Relaxed point defects in CdZn3S4 (I-42m)

Each is one defect in a periodic cell, named by the atoms that it adds and removes. Nearby atoms may have rearranged, and its site needn't be the most stable one. Unless it was free, the lattice is the bulk crystal's, which may come from another functional.

Zn in place of one S atom (Cd6S23Zn19, charge -3, atomic moments summing to 0.5 μB), relaxed in r2SCAN+rVV10:
48
Lattice="2.7471 -8.2412 -5.4679 2.7471 8.2412 -5.4679 8.2412 -2.7471 5.4679" pbc="T T T"
Zn 5.519 -2.586 -8.292
Zn 5.47 2.493 -8.308
S 4.187 -4.104 -7.14
S 6.846 -1.342 -6.826
S 4.125 1.246 -6.76
Zn 5.11 -5.972 -6.018
Cd 2.769 -2.926 -5.429
Zn 5.507 -0.056 -5.443
Cd 2.724 2.796 -5.409
Cd 8.14 -2.881 -5.286
Zn 11.148 -0.04 -5.307
Cd 3.04 -7.477 -5.05
S 12.378 -4.018 -4.143
S 6.878 1.275 -4.086
S 6.613 -4.393 -3.96
S 4.204 -1.38 -4.037
S 9.73 -1.346 -3.974
S 4.222 4.265 -4.049
Zn 4.848 -6.308 -3.717
Zn 5.612 2.811 -2.854
Zn 2.709 -0.099 -2.77
Zn 5.578 -8.206 -2.663
Zn 8.197 -5.506 -2.669
Zn 5.487 -2.814 -2.676
Zn 11.03 -2.814 -2.686
Zn 8.284 -0.013 -2.721
S 4.173 1.418 -1.723
S 9.549 -9.525 -1.457
S 9.56 -4.088 -1.382
S 3.955 -3.975 -1.369
S 6.931 -1.43 -1.415
S 9.508 1.492 -1.4
S 6.941 4.075 -1.423
S 1.354 -1.286 -1.324
S 7.138 -7.002 -1.238
Cd 5.514 -5.473 -0.126
Zn 8.241 -2.749 -0.013
Zn 2.722 -2.606 -0.016
Cd 5.36 0.047 0.021
Zn 8.28 2.855 0.042
S 6.95 -4.047 1.421
S 9.498 -1.447 1.436
S 6.891 1.528 1.372
S 4.092 -1.506 1.496
S 9.504 -6.867 1.624
Zn 8.134 0.04 2.666
Zn 8.249 -5.377 2.839
Zn 5.548 -2.757 2.757
